Relaxed surfaces of CsBiTe2 (P-3m1)

Miller indices refer to the conventional cell with roughly a = 4.6 Å, c = 9.0 Å. A slab's termination, or an adsorbate's site, needn't be the most stable one. Unless it was free, the lattice is the bulk crystal's, which may come from another functional.

A (01-11) slab (8 Bi, 8 Cs and 16 Te atoms), relaxed in r2SCAN+rVV10:
32
Lattice="9.1368 0 0 -2.2842 9.8198 0 0 0 30.8642" pbc="T T F"
Cs -0.008 4.126 8.224
Te 4.571 7.809 9.406
Te 0.003 7.706 9.556
Bi 2.307 9.681 10.205
Bi 6.827 9.688 10.267
Te 6.853 2.149 10.535
Te 2.289 2.185 10.5
Cs 2.414 5.711 11.694
Cs 6.73 5.699 11.694
Te 2.301 9.326 13.126
Te 6.836 9.306 13.181
Bi 2.282 1.75 13.508
Bi 6.854 1.731 13.575
Te 0.006 3.791 14.117
Te 4.564 3.764 14.175
Cs 0.027 7.302 15.391
Cs 4.541 7.3 15.473
Te 2.288 1.018 16.689
Te 6.847 0.991 16.747
Bi -0.001 3.051 17.29
Bi 4.571 3.032 17.356
Te 2.267 5.276 17.738
Te 6.869 5.296 17.683
Cs 2.154 8.891 19.17
Cs 6.976 8.903 19.17
Te 0 2.633 20.329
Te 4.564 2.597 20.364
Bi 6.878 4.914 20.597
Bi 2.262 4.921 20.659
Te 4.565 6.895 21.308
Te -0.003 6.792 21.459
Cs 6.861 0.656 22.64

A (01-11) slab (4 Bi, 4 Cs and 8 Te atoms), relaxed in r2SCAN+rVV10 with the first 6 atoms held:
16
Lattice="4.5684 0 0 -2.2842 9.8198 0 0 0 29.5572" pbc="T T F"
Te 2.284 9.284 13.118
Bi 2.284 1.594 13.622
Te 0 3.723 14.125
Cs 0 7.301 15.432
Te 2.284 1.059 16.739
Bi 0 3.188 17.243
Cs 0 4.027 8.266
Te 0 7.562 9.459
Bi 2.284 9.565 10.186
Te 2.284 2.02 10.305
Cs 2.284 5.613 11.864
Te 2.284 5.375 17.634
Cs 2.284 8.915 19.447
Te 0 2.616 20.133
Bi 2.284 4.862 20.572
Te 0 6.699 21.38

A (10-10) slab (4 Bi, 4 Cs and 8 Te atoms), relaxed in r2SCAN+rVV10 with the first 6 atoms held:
16
Lattice="4.5684 0 0 0 8.9875 0 0 0 30.8867" pbc="T T F"
Bi 0 0 13.465
Cs 0 4.494 13.465
Te 2.284 1.746 14.784
Te 0 7.242 16.103
Bi 2.284 0 17.422
Cs 2.284 4.494 17.422
Te 0 7.164 8.331
Cs 2.284 4.242 9.099
Bi 2.284 8.671 9.677
Te 0 1.738 10.888
Te 2.284 7.166 12.184
Te 0 1.822 18.703
Te 2.284 7.25 19.999
Bi 0 0.317 21.21
Cs 0 4.745 21.788
Te 2.284 1.824 22.556

A (01-12) slab (5 Bi, 5 Cs and 10 Te atoms), relaxed in r2SCAN+rVV10:
20
Lattice="4.5684 0 0 0 11.9744 0 0 0 28.5858" pbc="T T F"
Te 2.284 2.171 8.211
Cs 2.284 5.922 8.172
Te 2.284 9.779 8.597
Bi 0 11.916 8.64
Te 0 4.881 11.102
Bi 2.284 2.727 11.195
Cs 0 8.64 11.394
Te 0 0.504 11.528
Te 2.284 7.41 14.164
Bi 0 5.229 14.293
Cs 2.284 11.216 14.293
Te 2.284 3.047 14.422
Te 0 9.953 17.058
Cs 0 1.818 17.192
Bi 2.284 7.731 17.391
Te 0 5.577 17.484
Bi 0 10.516 19.946
Te 2.284 0.679 19.989
Cs 2.284 4.535 20.413
Te 2.284 8.286 20.375

A (20-21) slab (14 Bi, 14 Cs and 28 Te atoms), relaxed in r2SCAN+rVV10:
56
Lattice="9.1368 0 0 2.2842 18.4053 0 0 0 29.9036" pbc="T T F"
Te 2.298 7.393 8.538
Te 6.841 7.354 8.578
Bi 0.016 0.072 8.728
Cs 4.553 4.354 8.714
Cs 9.159 4.443 8.868
Te 2.287 1.44 9.815
Te 6.854 1.422 9.765
Bi 4.575 8.49 10.245
Bi 9.117 8.526 10.239
Te 6.848 16.089 10.515
Te 2.289 16.156 10.48
Cs 4.589 13.093 10.736
Cs 9.12 13.106 10.744
Te 6.86 10.249 11.803
Te 2.281 10.267 11.888
Bi 4.711 17.536 12.092
Bi 8.998 17.54 12.081
Te 4.547 6.477 12.373
Te 9.157 6.52 12.365
Cs 6.902 3.505 12.923
Cs 2.229 3.488 12.988
Te 4.574 0.6 13.762
Te 9.129 0.581 13.841
Bi 2.29 8.077 13.994
Bi 6.848 7.98 14.071
Te 4.544 15.259 14.161
Te 9.162 15.272 14.158
Cs 6.86 12.314 14.882
Cs 2.276 12.317 15.021
Te 4.593 9.372 15.743
Te 9.111 9.359 15.746
Bi 2.289 16.651 15.833
Bi 6.847 16.555 15.909
Te 2.279 5.626 16.141
Te 6.86 5.645 16.063
Cs 4.623 2.738 16.916
Cs 9.087 2.721 16.981
Te 9.117 18.111 17.538
Te 4.59 18.154 17.531
Bi 4.426 7.095 17.812
Bi 9.276 7.091 17.822
Te 6.856 14.365 18.016
Te 2.277 14.382 18.101
Cs 4.548 11.538 19.168
Cs 9.154 11.525 19.16
Te 2.288 8.543 19.389
Te 6.848 8.475 19.424
Bi 4.562 16.141 19.659
Bi 9.157 16.106 19.665
Te 4.566 4.786 20.088
Te 9.135 4.804 20.138
Cs 6.83 1.783 21.036
Cs 2.3 1.872 21.19
Bi 6.837 6.154 21.175
Te 2.296 17.277 21.326
Te 6.839 17.238 21.366

A (10-11) slab (8 Bi, 8 Cs and 16 Te atoms), relaxed in r2SCAN+rVV10:
32
Lattice="9.1368 0 0 2.2842 9.8198 0 0 0 30.8642" pbc="T T F"
Bi 0.044 0.012 8.727
Cs 4.593 4.162 9.646
Cs 9.134 4.242 9.792
Te 6.865 1.11 9.995
Te 6.836 7.142 10.008
Te 2.31 7.211 9.971
Te 2.284 1.143 10.105
Bi 8.987 8.231 11.848
Bi 4.718 8.216 11.87
Cs 6.901 2.568 13.503
Te 4.532 5.59 13.456
Te 9.171 5.63 13.471
Cs 2.236 2.529 13.618
Te 6.867 9.358 13.749
Te 2.273 9.322 13.837
Bi 2.29 6.721 15.35
Bi 6.847 6.543 15.514
Te 6.864 3.941 17.027
Te 2.27 3.905 17.115
Cs 4.616 0.914 17.246
Cs 9.088 0.876 17.362
Te 9.103 7.634 17.393
Te 4.605 7.674 17.408
Bi 4.418 5.048 18.995
Bi 9.286 5.033 19.016
Te 4.568 2.301 20.759
Te 9.125 2.334 20.869
Te 2.301 6.122 20.857
Te 6.827 6.052 20.894
Cs 9.14 9.022 21.072
Cs 4.544 9.102 21.218
Bi 6.809 3.432 22.137

A (11-21) slab (14 Bi, 14 Cs and 28 Te atoms), relaxed in r2SCAN+rVV10:
56
Lattice="10.082 0 0 3.8717 14.556 0 0 0 31.8768" pbc="T T F"
Cs 7.239 7.397 7.53
Te 9.572 4.598 8.108
Te 6.351 12.877 8.663
Bi 3.958 14.457 8.767
Cs 4.027 1.819 9.114
Te 5.405 5.238 9.902
Te 12.388 12.476 10.045
Bi 7.988 3.647 10.28
Te 7.467 9.045 10.837
Bi 5.033 10.832 10.782
Cs 1.805 5.471 10.891
Te 0.512 1.654 11.045
Cs 8.952 12.363 11.43
Te 3.377 8.667 12.217
Te 6.351 1.206 12.253
Bi 5.913 6.914 12.43
Te 8.574 5.068 12.848
Bi 12.761 14.125 12.786
Te 5.455 12.406 13.205
Cs 9.963 8.553 13.594
Cs 2.957 1.314 13.806
Te 4.352 4.774 14.288
Te 11.357 11.957 14.499
Bi 6.882 2.987 14.713
Bi 3.859 10.216 14.992
Te 9.51 1.203 15.307
Te 6.506 8.474 15.252
Cs 10.946 4.731 15.783
Cs 7.915 11.919 16.093
Te 5.478 0.89 16.57
Te 2.272 8.175 16.625
Bi 4.919 6.433 16.884
Bi 11.979 13.663 17.164
Te 7.503 4.692 17.378
Te 4.426 11.876 17.589
Cs 1.95 0.779 18.071
Cs 8.897 8.096 18.283
Te 3.323 4.244 18.671
Te 10.286 11.581 19.029
Bi 6.1 2.525 19.091
Bi 2.865 9.735 19.446
Te 8.637 0.888 19.624
Te 5.401 7.982 19.66
Cs 9.908 4.287 20.446
Te 4.395 0.44 20.832
Te 11.394 7.604 21.04
Cs 6.974 11.178 20.986
Bi 3.745 5.818 21.095
Bi 10.872 13.003 21.597
Te 6.472 4.174 21.831
Te 3.374 11.412 21.975
Cs 0.88 0.275 22.763
Bi 4.821 2.192 23.11
Te 2.428 3.772 23.214
Te 9.288 12.051 23.769
Cs 11.621 9.252 24.347

A (01-13) slab (14 Bi, 14 Cs and 28 Te atoms), relaxed in r2SCAN+rVV10:
56
Lattice="9.1368 0 0 -2.2842 14.8879 0 0 0 33.0986" pbc="T T F"
Cs -0.022 2.128 7.915
Te 2.289 13.782 8.801
Te 6.858 13.656 8.877
Bi 0.046 11.697 9.76
Bi 4.53 11.694 9.757
Te 2.288 9.565 10.15
Te 6.855 9.609 10.157
Cs 2.319 5.881 10.622
Cs 6.814 5.912 10.613
Te 2.252 2.159 10.996
Te 6.881 2.169 11.004
Bi 4.569 0.125 11.514
Bi 0 0.081 11.637
Te 0.036 12.894 12.448
Te 4.532 12.892 12.445
Cs -0.001 9.107 13.113
Cs 4.573 9.111 13.117
Te -0.005 5.326 13.526
Te 4.571 5.315 13.54
Bi 2.284 3.148 14.094
Bi 6.851 3.15 14.097
Te 0.004 1.076 14.731
Te 4.563 1.087 14.71
Cs 2.292 12.195 15.421
Cs 6.846 12.177 15.389
Te 2.284 8.44 16.061
Te 6.855 8.439 16.067
Bi 0 6.308 16.549
Bi 4.568 6.308 16.549
Te 2.282 4.178 17.032
Te 6.853 4.177 17.038
Cs 2.291 0.44 17.709
Cs 6.845 0.421 17.677
Te -0.004 11.54 18.367
Te 4.574 11.53 18.389
Bi 2.286 9.467 19.002
Bi 6.852 9.469 19.005
Te 0.005 7.291 19.572
Te 4.566 7.302 19.559
Cs 0.001 3.509 19.986
Cs 4.563 3.506 19.981
Te 2.32 14.612 20.654
Te 6.816 14.611 20.651
Bi 0 12.535 21.462
Bi 4.568 12.492 21.584
Te 2.256 10.447 22.094
Te 6.885 10.458 22.102
Cs 2.323 6.704 22.485
Cs 6.818 6.736 22.477
Te 2.282 3.008 22.941
Te 6.848 3.052 22.948
Bi -0.046 0.92 23.339
Bi 4.607 0.923 23.341
Te -0.005 13.849 24.222
Te 4.564 13.723 24.297
Cs 0.022 10.488 25.184
